Relaxed surfaces of VAsO5 (P4/n)

Miller indices refer to the conventional cell with roughly a = 6.1 Å, c = 4.5 Å. A slab's termination, or an adsorbate's site, needn't be the most stable one. Unless it was free, the lattice is the bulk crystal's, which may come from another functional.

A (001) slab (6 As, 30 O and 6 V atoms), relaxed in r2SCAN+rVV10:
42
Lattice="6.1356 0 0 0 6.1356 0 0 0 29.025" pbc="T T F"
O 4.602 4.602 7.314
V 4.602 4.602 8.864
O 4.119 0.26 9.223
O 5.084 2.808 9.223
O 2.808 4.119 9.223
O 0.26 5.084 9.223
As 4.602 1.534 10.199
As 1.534 4.602 10.199
O 5.903 1.077 11.169
O 3.3 1.991 11.169
O 1.077 3.3 11.169
O 1.991 5.903 11.169
V 1.534 1.534 11.587
O 4.602 4.602 11.602
O 1.534 1.534 13.167
V 4.602 4.602 13.18
O 4.145 0.249 13.532
O 5.059 2.819 13.532
O 2.819 4.145 13.532
O 0.249 5.059 13.532
As 4.602 1.534 14.512
As 1.534 4.602 14.512
O 5.887 1.077 15.493
O 3.317 1.991 15.493
O 1.077 3.317 15.493
O 1.991 5.887 15.493
V 1.534 1.534 15.845
O 4.602 4.602 15.858
O 1.534 1.534 17.423
V 4.602 4.602 17.438
O 4.145 0.232 17.856
O 5.059 2.836 17.856
O 2.836 4.145 17.856
O 0.232 5.059 17.856
As 4.602 1.534 18.826
As 1.534 4.602 18.826
O 5.876 1.052 19.802
O 3.328 2.016 19.802
O 1.052 3.328 19.802
O 2.016 5.876 19.802
V 1.534 1.534 20.161
O 1.534 1.534 21.711

A (001) slab (10 As, 50 O and 10 V atoms), relaxed in r2SCAN+rVV10 with the first 26 atoms held:
70
Lattice="6.1356 0 0 0 6.1356 0 0 0 37.6634" pbc="T T F"
O 5.89 1.082 15.488
O 3.313 1.986 15.488
O 1.082 3.313 15.488
O 1.986 5.89 15.488
V 1.534 1.534 15.849
O 4.602 4.602 15.918
O 1.534 1.534 17.426
V 4.602 4.602 17.495
O 4.149 0.245 17.856
O 5.054 2.822 17.856
O 2.822 4.149 17.856
O 0.245 5.054 17.856
As 4.602 1.534 18.832
As 1.534 4.602 18.832
O 5.89 1.082 19.807
O 3.313 1.986 19.807
O 1.082 3.313 19.807
O 1.986 5.89 19.807
V 1.534 1.534 20.168
O 4.602 4.602 20.238
O 1.534 1.534 21.745
V 4.602 4.602 21.814
O 4.149 0.245 22.176
O 5.054 2.822 22.176
O 2.822 4.149 22.176
O 0.245 5.054 22.176
O 4.602 4.602 7.322
V 4.602 4.602 8.872
O 4.119 0.26 9.23
O 5.085 2.808 9.23
O 2.808 4.119 9.23
O 0.26 5.085 9.23
As 4.602 1.534 10.205
As 1.534 4.602 10.205
O 5.904 1.076 11.175
O 3.3 1.992 11.175
O 1.076 3.3 11.175
O 1.992 5.904 11.175
V 1.534 1.534 11.592
O 4.602 4.602 11.599
O 1.534 1.534 13.171
V 4.602 4.602 13.176
O 4.147 0.246 13.534
O 5.057 2.821 13.534
O 2.821 4.147 13.534
O 0.246 5.057 13.534
As 4.602 1.534 14.512
As 1.534 4.602 14.512
As 4.602 1.534 23.151
As 1.534 4.602 23.151
O 5.889 1.079 24.129
O 3.314 1.989 24.129
O 1.079 3.314 24.129
O 1.989 5.889 24.129
V 1.534 1.534 24.488
O 4.602 4.602 24.492
O 1.534 1.534 26.065
V 4.602 4.602 26.071
O 4.144 0.232 26.489
O 5.059 2.836 26.489
O 2.836 4.144 26.489
O 0.232 5.059 26.489
As 4.602 1.534 27.458
As 1.534 4.602 27.458
O 5.876 1.051 28.434
O 3.328 2.017 28.434
O 1.051 3.328 28.434
O 2.017 5.876 28.434
V 1.534 1.534 28.792
O 1.534 1.534 30.342
